Relaxed surfaces of Ba4Pd3 (I-43d)

Miller indices refer to the conventional cell with roughly a = 9.9 Å. A slab's termination, or an adsorbate's site, needn't be the most stable one. Unless it was free, the lattice is the bulk crystal's, which may come from another functional.

A (211) slab with CO added as an adsorbate (Ba24COPd18), relaxed in r2SCAN with the first 22 atoms held:
44
Lattice="8.5009 0 0 0 13.8819 0 0 0 27.2912" pbc="T T F"
Ba 0.98 0.188 6.809
Ba 5.23 6.753 6.809
Ba 5.172 1.145 7.96
Ba 0.922 5.796 7.96
Pd 7.488 8.331 7.977
Pd 3.237 12.492 7.977
Pd 2.239 2.512 8.291
Pd 6.489 4.429 8.291
Pd 3.515 7.603 9.151
Pd 7.765 13.22 9.151
Ba 1.123 10.293 9.281
Ba 5.373 10.53 9.281
Ba 8.154 2.62 10.127
Ba 3.903 4.321 10.127
Ba 2.486 0 10.657
Ba 6.737 6.941 10.657
Pd 4.959 1.735 11.639
Pd 0.708 5.206 11.639
Ba 2.486 7.791 12.13
Pd 7.792 9.544 12.14
Pd 3.542 11.279 12.14
Ba 6.737 13.032 12.13
Pd 4.93 6.015 13.237
Ba 6.826 3.363 13.652
Ba 2.683 3.523 13.689
Pd 0.694 0.934 13.773
Ba 5.243 9.419 13.782
Ba 0.921 11.17 14.24
Ba 3.781 13.733 14.592
Ba 8.392 6.875 14.845
Pd 2.435 8.801 15.634
Pd 6.449 11.513 15.693
Pd 0.615 2.956 15.861
Pd 5.035 2.702 16.126
Ba 4.261 6.302 16.414
Ba 7.555 0.304 16.556
Pd 6.393 8.906 16.558
Pd 1.878 12.746 16.968
C 6.781 7.039 17.282
Ba 4.182 10.859 17.643
O 8.018 6.907 17.729
Ba 2.763 1.874 17.888
Ba 7.285 4.413 18.017
Ba 0.291 9.485 17.966

A (211) slab with CO added as an adsorbate (Ba24COPd18), relaxed in r2SCAN with the first 22 atoms held:
44
Lattice="8.5009 0 0 0 13.8819 0 0 0 27.2912" pbc="T T F"
Ba 0.98 0.188 6.809
Ba 5.23 6.753 6.809
Ba 5.172 1.145 7.96
Ba 0.922 5.796 7.96
Pd 7.488 8.331 7.977
Pd 3.237 12.492 7.977
Pd 2.239 2.512 8.291
Pd 6.489 4.429 8.291
Pd 3.515 7.603 9.151
Pd 7.765 13.22 9.151
Ba 1.123 10.293 9.281
Ba 5.373 10.53 9.281
Ba 8.154 2.62 10.127
Ba 3.903 4.321 10.127
Ba 2.486 0 10.657
Ba 6.737 6.941 10.657
Pd 4.959 1.735 11.639
Pd 0.708 5.206 11.639
Ba 2.486 7.791 12.13
Pd 7.792 9.544 12.14
Pd 3.542 11.279 12.14
Ba 6.737 13.032 12.13
Pd 4.886 6.026 13.226
Pd 0.695 0.855 13.371
Ba 6.826 3.48 13.639
Ba 2.609 3.491 13.723
Ba 5.263 9.466 13.799
Ba 0.961 11.216 14.198
Ba 3.881 13.775 14.61
Ba 8.435 6.924 14.966
Pd 2.459 8.916 15.704
Pd 6.505 11.644 15.687
Pd 5.064 2.799 16.123
Pd 0.624 3.588 16.106
Ba 7.778 0.558 16.305
Ba 4.242 6.37 16.404
Pd 6.391 9.031 16.569
Pd 1.957 12.888 16.957
C 6.75 7.197 17.366
Ba 4.24 11.008 17.672
Ba 2.848 2.03 17.942
O 7.952 7.084 17.883
Ba 0.29 9.683 17.97
Ba 7.223 4.589 18.194

A (211) slab with CO added as an adsorbate (Ba24COPd18), relaxed in r2SCAN with the first 20 atoms held:
44
Lattice="8.5009 0 0 0 13.8819 0 0 0 27.2912" pbc="T T F"
Ba 2.844 2.056 6.764
Ba 7.095 4.885 6.764
Ba 8.404 10.059 7.175
Ba 4.154 10.764 7.175
Pd 6.19 7.93 7.864
Pd 1.939 12.893 7.864
Ba 7.871 0.768 8.54
Ba 3.62 6.173 8.54
Pd 4.978 2.941 8.617
Pd 0.727 4 8.617
Pd 2.239 8.894 9.128
Pd 6.489 11.929 9.128
Ba 3.903 0 10.127
Ba 8.154 6.941 10.127
Ba 5.32 9.561 10.657
Ba 1.07 11.262 10.657
Ba 2.458 3.47 11.148
Ba 6.709 3.47 11.148
Pd 0.708 0.868 11.649
Pd 4.959 6.073 11.649
Ba 2.452 7.902 12.729
Pd 7.903 9.7 12.829
Ba 6.685 12.899 12.761
Pd 3.647 11.109 12.871
Pd 4.94 1.698 13.138
Pd 0.682 5.257 13.079
Ba 6.717 7.1 14.079
Ba 2.435 13.727 14.057
Ba 3.967 4.452 14.425
Ba 8.14 2.521 14.458
Pd 3.566 7.655 15.64
Ba 1.114 10.263 15.714
Pd 7.799 13.178 15.692
Ba 5.382 10.557 15.779
Pd 6.519 4.374 16.314
Pd 2.308 2.593 16.383
Ba 0.955 5.706 16.734
Ba 5.118 1.326 16.781
Pd 3.178 12.584 16.842
Pd 7.44 8.241 16.85
C 3.346 3.654 17.702
Ba 0.941 0.262 18.019
Ba 5.134 6.425 17.976
O 3.028 4.68 18.311

A (211) slab with S added as an adsorbate (Ba24Pd18S), relaxed in r2SCAN with the first 22 atoms held:
43
Lattice="8.5009 0 0 0 13.8819 0 0 0 27.2912" pbc="T T F"
Ba 0.98 0.188 6.809
Ba 5.23 6.753 6.809
Ba 5.172 1.145 7.96
Ba 0.922 5.796 7.96
Pd 7.488 8.331 7.977
Pd 3.237 12.492 7.977
Pd 2.239 2.512 8.291
Pd 6.489 4.429 8.291
Pd 3.515 7.603 9.151
Pd 7.765 13.22 9.151
Ba 1.123 10.293 9.281
Ba 5.373 10.53 9.281
Ba 8.154 2.62 10.127
Ba 3.903 4.321 10.127
Ba 2.486 0 10.657
Ba 6.737 6.941 10.657
Pd 4.959 1.735 11.639
Pd 0.708 5.206 11.639
Ba 2.486 7.791 12.13
Pd 7.792 9.544 12.14
Pd 3.542 11.279 12.14
Ba 6.737 13.032 12.13
Pd 0.667 0.855 13.322
Pd 4.956 6.073 13.275
Ba 2.534 3.427 13.702
Ba 6.778 3.517 13.658
Ba 5.269 9.456 14.01
Ba 1.032 11.26 14.021
Ba 8.242 7.014 14.589
Ba 3.894 13.699 14.665
Pd 2.166 8.705 15.635
Pd 6.447 11.863 15.567
Pd 4.853 2.648 15.963
Pd 0.843 4.055 16.243
Ba 7.785 0.771 16.282
Ba 3.807 6.103 16.477
Pd 6.319 8.099 16.864
Pd 1.886 12.828 16.915
Ba 3.951 10.352 17.64
Ba 8.429 10.236 17.658
Ba 2.846 1.932 17.96
S 1.935 7.998 18.265
Ba 8.242 5.912 18.373

A (211) slab with S added as an adsorbate (Ba24Pd18S), relaxed in r2SCAN with the first 22 atoms held:
43
Lattice="8.5009 0 0 0 13.8819 0 0 0 27.2912" pbc="T T F"
Ba 0.98 0.188 6.809
Ba 5.23 6.753 6.809
Ba 5.172 1.145 7.96
Ba 0.922 5.796 7.96
Pd 7.488 8.331 7.977
Pd 3.237 12.492 7.977
Pd 2.239 2.512 8.291
Pd 6.489 4.429 8.291
Pd 3.515 7.603 9.151
Pd 7.765 13.22 9.151
Ba 1.123 10.293 9.281
Ba 5.373 10.53 9.281
Ba 8.154 2.62 10.127
Ba 3.903 4.321 10.127
Ba 2.486 0 10.657
Ba 6.737 6.941 10.657
Pd 4.959 1.735 11.639
Pd 0.708 5.206 11.639
Ba 2.486 7.791 12.13
Pd 7.792 9.544 12.14
Pd 3.542 11.279 12.14
Ba 6.737 13.032 12.13
Pd 4.936 6.208 13.089
Pd 0.748 0.861 13.335
Ba 6.968 3.362 13.576
Ba 2.667 3.575 13.828
Ba 1.039 11.391 13.98
Ba 5.259 9.459 14.056
Ba 3.943 13.781 14.625
Ba 7.985 7.002 14.713
Pd 5.166 4.956 15.379
Pd 6.54 11.917 15.506
Pd 2.138 9.113 15.664
Pd 5.15 2.451 16.204
Pd 0.719 4.102 16.222
Ba 7.872 0.713 16.376
Ba 3.26 6.587 16.851
Pd 1.949 12.84 16.878
S 6.125 8.109 17.257
Ba 8.391 10.211 17.595
Ba 4.287 10.831 17.575
Ba 6.924 5.01 17.919
Ba 2.924 2.044 17.982

A (100) slab with Ba14 beyond the crystal's formula (Ba54Pd30), relaxed in r2SCAN:
84
Lattice="9.816 0 0 0 19.632 0 0 0 31.7266" pbc="T T F"
Ba 4.889 4.983 7.529
Ba 0.418 4.754 7.763
Ba 2.515 14.75 8.224
Ba 0.369 9.165 8.901
Ba 4.542 10.658 8.944
Ba 4.142 0.936 9.012
Ba 0.438 18.619 9.074
Pd 7.391 9.923 10.174
Ba 7.888 12.958 10.183
Ba 6.693 16.625 10.247
Ba 7.716 2.897 10.443
Pd 4.792 3.953 10.393
Ba 6.942 6.851 10.45
Pd 4.641 13.882 10.446
Pd 0.191 15.703 10.445
Pd 9.806 5.765 10.553
Ba 3.005 6.736 11.322
Pd 2.462 9.805 11.319
Pd 2.324 0.047 11.481
Ba 1.738 3.098 11.563
Ba 1.842 12.843 11.693
Ba 2.987 16.632 11.768
Ba 9.314 9.371 12.754
Ba 5.407 10.288 12.757
Ba 5.287 0.488 12.927
Ba 9.246 19.145 12.939
Pd 8.469 12.366 13.218
Pd 6.209 17.164 13.247
Pd 8.379 2.46 13.411
Pd 6.089 7.291 13.383
Ba 5.402 4.288 13.875
Ba 9.165 5.521 13.926
Ba 5.452 14.116 13.858
Ba 9.197 15.352 13.89
Pd 2.38 4.884 14.484
Pd 2.419 14.725 14.657
Ba 2.955 7.882 15.246
Ba 1.816 1.903 15.372
Ba 1.84 11.732 15.456
Ba 2.966 17.714 15.534
Pd 9.748 8.725 15.802
Pd 4.859 10.967 15.796
Pd 4.84 1.091 15.925
Pd 9.767 18.481 15.931
Ba 7.874 11.734 16.192
Ba 6.748 17.716 16.271
Ba 6.724 7.913 16.355
Ba 7.863 1.934 16.48
Pd 7.327 14.723 17.069
Pd 7.288 4.932 17.243
Ba 4.257 4.295 17.801
Ba 4.289 14.095 17.836
Ba 0.494 5.527 17.851
Ba 0.544 15.332 17.868
Pd 1.181 2.525 18.344
Pd 3.471 7.356 18.316
Pd 1.301 12.284 18.479
Pd 3.561 17.082 18.509
Ba 0.379 9.328 18.8
Ba 4.338 10.303 18.788
Ba 4.406 0.445 18.972
Ba 0.499 19.16 18.97
Ba 7.895 12.816 19.958
Ba 6.75 16.605 20.033
Ba 6.646 6.718 20.164
Pd 7.232 9.769 20.245
Pd 7.37 0.011 20.407
Ba 7.913 3.08 20.405
Pd 4.898 4.051 21.174
Ba 2.034 2.965 21.277
Pd 9.7 5.863 21.334
Ba 2.808 6.919 21.283
Pd 5.099 13.745 21.281
Pd 9.549 15.566 21.28
Ba 1.785 12.823 21.479
Ba 2.98 16.49 21.544
Pd 2.483 19.525 21.553
Ba 9.05 8.88 22.715
Ba 5.346 10.829 22.652
Ba 5.277 0.651 22.826
Ba 9.45 18.79 22.783
Ba 7.423 14.698 23.502
Ba 5.326 5.062 23.964
Ba 9.797 4.833 24.198

A (100) slab with Ba10Pd2 beyond the crystal's formula (Ba22Pd11), relaxed in r2SCAN:
33
Lattice="9.816 0 0 0 9.816 0 0 0 29.2726" pbc="T T F"
Ba 0.87 2.46 7.953
Ba 7.816 7.979 8.933
Ba 2.081 6.69 9.027
Ba 5.349 4.399 10.161
Pd 4.97 7.399 10.218
Ba 4.369 0.561 10.333
Pd 2.265 3.346 10.435
Pd 9.79 7.361 11.447
Ba 9.223 4.361 11.55
Ba 0.627 0.528 11.767
Ba 2.984 6.915 12.878
Ba 6.847 7.76 12.859
Pd 6.017 4.758 13.248
Pd 3.827 0.074 13.364
Ba 3.014 3.098 13.675
Ba 6.769 1.834 13.986
Pd 0.005 2.462 14.63
Ba 9.257 5.495 15.322
Ba 0.714 9.247 15.583
Pd 7.509 8.446 15.946
Pd 2.374 6.254 15.998
Ba 5.372 5.426 16.367
Ba 4.521 9.273 16.439
Ba 8.103 1.837 17.628
Ba 2.123 3.023 17.594
Pd 5.124 2.461 17.801
Pd 1.082 0.19 18.824
Ba 8.027 7.893 18.956
Ba 2.046 6.889 19.111
Pd 5.05 7.273 19.053
Ba 4.377 0.351 20.252
Ba 5.642 4.439 20.318
Ba 0.254 1.629 21.313

A (100) slab with Ba18Pd beyond the crystal's formula (Ba54Pd28), relaxed in r2SCAN:
82
Lattice="9.816 0 0 0 19.632 0 0 0 31.7266" pbc="T T F"
Ba 5.076 5.115 7.441
Ba 0.649 4.815 7.838
Ba 1.475 14.715 7.896
Ba 4.487 10.184 8.709
Ba 0.203 9.248 8.837
Ba 4.235 1.14 8.985
Ba 0.552 18.883 9.015
Ba 6.891 16.916 10.142
Pd 7.26 9.913 10.177
Pd 4.821 4.058 10.318
Ba 7.686 12.954 10.256
Ba 7.777 2.933 10.425
Pd 0.104 15.744 10.373
Ba 6.949 6.821 10.502
Pd 0.008 5.758 10.607
Pd 2.422 9.844 11.162
Ba 2.98 6.779 11.292
Pd 2.439 0.082 11.453
Ba 1.786 3.12 11.64
Ba 1.732 12.834 11.621
Ba 3.032 16.671 11.6
Ba 5.338 10.275 12.744
Ba 9.3 9.395 12.76
Ba 5.361 0.459 12.912
Ba 9.343 19.175 12.923
Pd 8.383 12.365 13.216
Pd 6.202 17.092 13.17
Pd 8.431 2.474 13.393
Pd 6.062 7.304 13.388
Ba 9.161 15.369 13.689
Ba 5.427 4.291 13.862
Ba 9.2 5.524 13.963
Ba 5.442 14.114 14.148
Pd 2.371 14.728 14.461
Pd 2.412 4.864 14.571
Ba 2.99 7.861 15.279
Ba 1.867 1.873 15.408
Ba 1.899 11.743 15.486
Ba 3.013 17.69 15.468
Pd 9.8 8.753 15.801
Pd 4.9 10.983 15.818
Pd 4.892 1.063 15.926
Pd 9.808 18.465 15.908
Ba 6.807 17.705 16.241
Ba 6.775 7.943 16.319
Ba 7.921 11.758 16.258
Ba 7.898 1.955 16.448
Pd 7.32 4.952 17.156
Pd 7.279 14.72 17.265
Ba 0.534 15.334 17.579
Ba 4.292 4.292 17.764
Ba 0.519 5.525 17.864
Ba 4.253 14.079 18.038
Pd 1.154 2.512 18.338
Pd 3.523 7.342 18.333
Pd 3.475 17.083 18.51
Pd 1.294 12.356 18.557
Ba 0.453 9.357 18.815
Ba 4.435 10.273 18.803
Ba 4.392 0.421 18.966
Ba 0.43 19.173 18.983
Ba 6.694 6.696 20.087
Ba 7.94 12.777 20.126
Ba 6.64 16.614 20.105
Pd 7.347 9.734 20.273
Ba 7.888 3.037 20.434
Pd 7.33 19.604 20.564
Pd 4.916 4.058 21.119
Ba 2.041 2.995 21.225
Ba 2.869 6.883 21.301
Pd 9.729 5.757 21.408
Pd 5.012 13.704 21.353
Ba 2.778 16.494 21.471
Pd 2.352 19.535 21.549
Ba 1.983 12.532 21.584
Ba 9.143 8.676 22.741
Ba 5.46 10.564 22.712
Ba 5.111 0.568 22.889
Ba 9.395 19.264 23.017
Ba 6.383 14.733 23.83
Ba 5.557 5.001 23.889
Ba 0.168 4.701 24.285

A (100) slab with Ba10Pd2 beyond the crystal's formula (Ba50Pd32), relaxed in r2SCAN:
82
Lattice="9.816 0 0 0 19.632 0 0 0 31.7266" pbc="T T F"
Ba 2.398 14.715 8.26
Ba 4.435 0.848 9.008
Ba 0.383 8.977 9.01
Ba 4.479 10.808 9.077
Ba 0.337 18.638 9.073
Pd 7.35 9.844 10.161
Ba 7.919 12.884 10.212
Ba 6.707 16.565 10.209
Pd 7.283 19.602 10.157
Ba 7.865 3.005 10.389
Ba 6.771 6.811 10.389
Pd 4.599 13.813 10.465
Pd 0.21 15.637 10.468
Pd 4.877 3.542 10.901
Pd 9.756 6.277 10.9
Pd 2.352 0.078 11.405
Pd 2.467 9.732 11.409
Ba 1.786 3.127 11.533
Ba 3.032 6.684 11.531
Ba 1.819 12.807 11.767
Ba 2.995 16.635 11.762
Ba 5.342 0.535 12.773
Ba 9.29 9.279 12.777
Ba 5.416 10.278 12.813
Ba 9.218 19.169 12.81
Pd 8.466 12.327 13.246
Pd 6.168 17.12 13.245
Pd 8.585 2.542 13.384
Pd 6.051 7.272 13.385
Ba 5.449 14.091 13.885
Ba 9.182 15.356 13.884
Ba 5.464 4.241 13.965
Ba 9.173 5.572 13.963
Pd 2.411 4.908 14.442
Pd 2.407 14.723 14.652
Ba 1.827 1.911 15.305
Ba 2.993 7.905 15.305
Ba 1.836 11.712 15.495
Ba 2.983 17.734 15.491
Pd 4.865 1.118 15.863
Pd 9.773 8.698 15.864
Pd 4.863 10.941 15.866
Pd 9.771 18.507 15.861
Ba 7.891 11.714 16.235
Ba 6.744 17.736 16.231
Ba 7.901 1.911 16.422
Ba 6.735 7.905 16.421
Pd 7.315 14.725 17.074
Pd 7.319 4.908 17.284
Ba 4.265 4.244 17.763
Ba 0.556 5.575 17.762
Ba 4.274 14.092 17.843
Ba 0.541 15.357 17.841
Pd 1.143 2.544 18.342
Pd 3.677 7.274 18.342
Pd 1.26 12.328 18.481
Pd 3.558 17.121 18.48
Ba 4.31 10.279 18.917
Ba 0.508 19.17 18.913
Ba 4.382 0.537 18.95
Ba 0.434 9.281 18.953
Ba 7.903 12.813 19.964
Ba 6.727 16.641 19.96
Ba 7.94 3.132 20.195
Ba 6.694 6.689 20.194
Pd 7.375 0.084 20.318
Pd 7.26 9.738 20.321
Pd 4.848 3.539 20.826
Pd 9.785 6.274 20.826
Ba 1.863 3.005 21.338
Ba 2.957 6.811 21.337
Pd 5.118 13.811 21.258
Pd 9.507 15.635 21.262
Ba 1.799 12.883 21.517
Ba 3.011 16.564 21.515
Pd 2.375 9.846 21.569
Pd 2.442 19.604 21.565
Ba 9.387 18.64 22.65
Ba 5.291 0.839 22.716
Ba 9.343 8.968 22.719
Ba 5.245 10.81 22.654
Ba 7.306 14.733 23.467

A (100) slab with Ba12 beyond the crystal's formula (Ba52Pd30), relaxed in r2SCAN:
82
Lattice="9.816 0 0 0 19.632 0 0 0 31.7266" pbc="T T F"
Ba 5.515 15.065 7.129
Ba 1.404 14.499 8.052
Ba 4.525 0.257 8.683
Ba 0.195 18.74 8.843
Ba 4.462 10.91 8.947
Ba 0.317 9.163 8.975
Pd 4.516 14.06 9.762
Pd 7.279 0.061 10.149
Ba 7.773 3.07 10.236
Pd 7.306 9.949 10.193
Ba 6.804 7.007 10.377
Ba 7.77 12.947 10.367
Ba 6.898 16.658 10.543
Pd 0.095 15.692 10.577
Pd 9.751 6.307 10.788
Pd 2.427 0.097 11.083
Ba 1.799 3.134 11.369
Pd 2.443 9.907 11.377
Ba 3.018 16.64 11.403
Ba 2.941 6.907 11.59
Ba 1.827 12.91 11.713
Ba 5.338 0.498 12.731
Ba 9.355 19.263 12.717
Ba 9.3 9.37 12.807
Ba 5.393 10.259 12.872
Pd 8.474 2.587 13.189
Pd 5.976 7.248 13.38
Pd 8.455 12.381 13.361
Pd 5.997 17.125 13.402
Ba 9.165 5.576 13.789
Ba 9.234 15.401 13.918
Ba 5.473 14.109 14.015
Ba 5.437 4.274 14.118
Pd 2.388 4.913 14.323
Pd 2.427 14.666 14.631
Ba 1.904 1.939 15.323
Ba 3.046 17.683 15.347
Ba 1.894 11.644 15.421
Ba 3.044 7.851 15.456
Pd 4.907 1.171 15.834
Pd 0.018 18.543 15.778
Pd -0.001 8.645 15.893
Pd 4.926 10.905 15.948
Ba 7.952 1.965 16.271
Ba 6.802 17.804 16.305
Ba 6.812 7.877 16.404
Ba 7.954 11.765 16.38
Pd 7.335 14.782 17.096
Pd 7.296 4.903 17.404
Ba 0.529 5.542 17.608
Ba 0.565 15.339 17.712
Ba 4.326 14.047 17.809
Ba 4.257 4.24 17.938
Pd 1.068 2.568 18.347
Pd 1.089 12.323 18.324
Pd 3.547 17.067 18.365
Pd 3.566 7.229 18.537
Ba 4.392 0.446 18.919
Ba 0.485 19.189 18.854
Ba 0.43 9.318 18.995
Ba 4.447 10.184 19.01
Ba 6.735 16.538 20.013
Ba 7.849 2.909 20.136
Ba 7.926 12.808 20.324
Pd 7.351 19.541 20.349
Ba 6.707 6.682 20.358
Pd 7.335 9.719 20.643
Pd 4.843 3.509 20.939
Pd 5.003 13.756 21.149
Ba 1.99 12.79 21.184
Ba 1.896 2.809 21.35
Ba 2.862 16.501 21.36
Ba 2.865 6.746 21.49
Pd 2.398 19.499 21.534
Pd 2.371 9.755 21.578
Pd 9.424 15.388 21.965
Ba 5.225 0.653 22.752
Ba 9.37 18.538 22.779
Ba 5.103 10.708 22.884
Ba 9.433 9.559 23.044
Ba 6.312 14.949 23.675
Ba 0.607 14.383 24.598

A (100) slab with Ba8 beyond the crystal's formula (Ba20Pd9), relaxed in r2SCAN:
29
Lattice="9.816 0 0 0 9.816 0 0 0 26.8674" pbc="T T F"
Ba 7.015 1.909 7.643
Ba 2.801 2.999 7.643
Pd 0 2.454 8.966
Ba 9.371 5.389 9.171
Ba 0.445 9.335 9.171
Pd 4.908 2.454 10.024
Ba 5.505 5.424 10.302
Ba 4.311 9.3 10.302
Ba 7.841 2.057 11.626
Ba 1.975 2.851 11.626
Pd 8.541 5.048 12.116
Pd 1.275 9.676 12.116
Ba 1.924 6.719 12.731
Ba 7.892 8.005 12.731
Pd 4.908 7.362 13.434
Ba 4.265 0.53 14.136
Ba 5.551 4.378 14.136
Pd 7.222 1.179 14.751
Pd 2.594 3.729 14.751
Ba 0.397 0.479 15.242
Ba 9.419 4.429 15.242
Ba 2.97 6.765 16.565
Ba 6.846 7.959 16.565
Pd 0 7.362 16.844
Ba 6.881 2.009 17.697
Ba 2.935 2.899 17.697
Pd 0 2.454 17.902
Ba 9.271 5.255 19.225
Ba 0.545 9.469 19.225

A (100) slab with Ba6Pd beyond the crystal's formula (Ba50Pd34), relaxed in r2SCAN:
84
Lattice="9.816 0 0 0 19.632 0 0 0 31.7266" pbc="T T F"
Ba 2.113 14.413 8.355
Ba 0.185 8.777 8.803
Ba 4.478 0.848 9.016
Ba 4.378 10.826 9.023
Ba 0.349 18.617 9.058
Pd 1.313 11.511 9.386
Pd 7.229 9.7 10.095
Ba 8.157 12.684 10.194
Ba 6.769 16.422 10.173
Pd 7.287 19.514 10.188
Ba 7.921 2.936 10.395
Ba 6.695 6.69 10.429
Pd 4.647 13.799 10.552
Pd 0.194 15.708 10.579
Pd 4.925 3.518 10.897
Pd 9.699 6.148 10.888
Pd 2.392 9.792 11.306
Pd 2.373 0.087 11.378
Ba 1.819 3.14 11.541
Ba 2.949 6.747 11.505
Ba 3.086 16.681 11.714
Ba 1.932 12.915 11.985
Ba 9.341 9.316 12.671
Ba 5.37 0.551 12.779
Ba 5.407 10.262 12.769
Ba 9.247 19.13 12.796
Pd 6.229 17.144 13.175
Pd 8.514 12.331 13.315
Pd 8.585 2.513 13.401
Pd 5.992 7.259 13.394
Ba 5.519 14.101 13.88
Ba 9.216 15.369 13.945
Ba 5.441 4.237 13.972
Ba 9.151 5.564 13.962
Pd 2.386 4.912 14.448
Pd 2.463 14.749 14.783
Ba 1.814 1.921 15.321
Ba 2.994 7.91 15.291
Ba 2.962 17.777 15.485
Ba 1.805 11.692 15.564
Pd 9.768 8.697 15.832
Pd 4.848 10.951 15.834
Pd 4.86 1.119 15.895
Pd 9.756 18.497 15.892
Ba 7.87 11.671 16.241
Ba 6.713 17.756 16.162
Ba 7.902 1.906 16.435
Ba 6.722 7.895 16.406
Pd 7.371 14.699 16.944
Pd 7.294 4.904 17.278
Ba 4.243 4.252 17.764
Ba 0.533 5.579 17.755
Ba 4.308 14.079 17.781
Ba 0.611 15.347 17.846
Pd 1.084 2.557 18.332
Pd 3.677 7.303 18.326
Pd 3.606 17.117 18.412
Pd 1.321 12.304 18.552
Ba 0.462 9.265 18.947
Ba 4.339 10.318 18.931
Ba 0.499 19.186 18.957
Ba 4.433 0.5 19.055
Ba 6.84 16.533 19.741
Ba 7.994 12.767 20.013
Ba 7.857 3.069 20.221
Ba 6.727 6.676 20.185
Pd 7.281 9.729 20.349
Pd 7.3 0.024 20.42
Pd 4.791 3.668 20.838
Pd 0.017 6.298 20.83
Pd 5.102 13.74 21.148
Pd 9.555 15.649 21.174
Ba 1.787 3.126 21.297
Ba 3.013 6.88 21.332
Pd 2.379 9.934 21.539
Ba 3.249 16.764 21.532
Pd 2.321 0.116 21.631
Ba 1.861 13.026 21.553
Pd 6.221 17.937 22.34
Ba 9.386 8.968 22.71
Ba 5.257 10.831 22.668
Ba 9.286 18.621 22.704
Ba 5.093 1.039 22.923
Ba 7.021 15.035 23.372

A (100) slab with Ba4Pd beyond the crystal's formula (Ba20Pd13), relaxed in r2SCAN:
33
Lattice="9.816 0 0 0 9.816 0 0 0 26.8674" pbc="T T F"
Ba 0.988 0.377 7.81
Ba 8.828 4.531 7.81
Pd 0 7.362 8.927
Ba 3.022 6.747 9.214
Ba 6.794 7.977 9.214
Pd 6.212 4.947 9.687
Pd 3.604 9.777 9.687
Pd 0 2.454 10.093
Ba 6.748 1.88 10.392
Ba 3.068 3.028 10.392
Ba 9.299 5.417 11.581
Ba 0.517 9.307 11.581
Pd 2.526 6.068 12.21
Pd 7.29 8.656 12.21
Ba 5.583 5.488 12.703
Ba 4.233 9.236 12.703
Pd 4.908 2.454 13.434
Ba 7.942 1.779 14.165
Ba 1.874 3.129 14.165
Pd 1.294 0.072 14.657
Pd 8.522 4.836 14.657
Ba 1.945 6.845 15.286
Ba 7.871 7.879 15.286
Ba 4.334 0.614 16.476
Ba 5.482 4.294 16.476
Pd 4.908 7.362 16.774
Pd 7.401 1.15 17.181
Pd 2.415 3.758 17.181
Ba 0.615 0.568 17.653
Ba 9.201 4.34 17.653
Pd 0 7.362 17.94
Ba 2.831 6.374 19.057
Ba 6.985 8.35 19.057

A (100) slab with Ba10 beyond the crystal's formula (Ba50Pd30), relaxed in r2SCAN:
80
Lattice="9.816 0 0 0 19.632 0 0 0 31.7266" pbc="T T F"
Ba 1.518 14.68 7.964
Ba 4.411 10.504 8.927
Ba 4.547 1.044 8.966
Ba 0.247 8.985 8.982
Ba 0.437 18.88 8.971
Pd 7.394 0.108 10.098
Ba 6.868 16.754 10.115
Pd 7.226 9.84 10.188
Ba 7.834 12.846 10.296
Ba 7.968 3.117 10.401
Ba 6.72 6.789 10.438
Pd 0.151 15.662 10.425
Pd 4.949 3.637 10.888
Pd 9.723 6.276 10.914
Pd 2.46 0.118 11.333
Pd 2.435 9.785 11.302
Ba 2.989 6.737 11.524
Ba 1.864 3.153 11.554
Ba 3.023 16.688 11.596
Ba 1.753 12.812 11.74
Ba 5.419 0.525 12.735
Ba 9.278 9.295 12.799
Ba 5.382 10.258 12.849
Ba 9.316 19.2 12.755
Pd 6.121 17.052 13.188
Pd 8.438 12.324 13.283
Pd 8.655 2.554 13.375
Pd 6.029 7.282 13.424
Ba 9.162 15.379 13.719
Ba 5.483 4.243 13.971
Ba 9.196 5.581 13.986
Ba 5.456 14.096 14.16
Pd 2.432 4.91 14.468
Pd 2.379 14.721 14.51
Ba 1.862 1.9 15.303
Ba 3.028 7.887 15.349
Ba 3.041 17.719 15.404
Ba 1.889 11.708 15.527
Pd 4.905 1.113 15.838
Pd 9.814 18.479 15.806
Pd 9.813 8.703 15.888
Pd 4.906 10.969 15.921
Ba 6.797 17.739 16.2
Ba 7.949 11.729 16.322
Ba 7.936 1.929 16.378
Ba 6.77 7.916 16.424
Pd 7.287 14.727 17.217
Pd 7.34 4.906 17.259
Ba 0.548 15.352 17.567
Ba 4.288 4.235 17.741
Ba 0.575 5.573 17.756
Ba 4.254 14.069 18.007
Pd 1.121 2.534 18.302
Pd 3.747 7.262 18.352
Pd 3.53 17.124 18.444
Pd 1.213 12.396 18.538
Ba 4.37 0.521 18.927
Ba 0.474 19.19 18.878
Ba 0.511 9.291 18.992
Ba 4.408 10.248 18.972
Ba 6.661 16.636 19.987
Ba 7.931 12.76 20.13
Ba 7.897 3.079 20.203
Ba 6.772 6.663 20.172
Pd 7.343 0.031 20.425
Pd 7.368 9.698 20.394
Pd 4.815 3.54 20.813
Pd 0.041 6.179 20.838
Ba 1.812 3.026 21.289
Ba 3.06 6.699 21.326
Pd 5.059 13.786 21.302
Ba 2.926 16.602 21.43
Pd 2.318 19.608 21.538
Pd 2.486 9.708 21.629
Ba 1.96 12.694 21.611
Ba 5.155 0.831 22.744
Ba 9.455 8.772 22.761
Ba 5.345 10.568 22.755
Ba 9.319 18.944 22.799
Ba 6.426 14.768 23.762
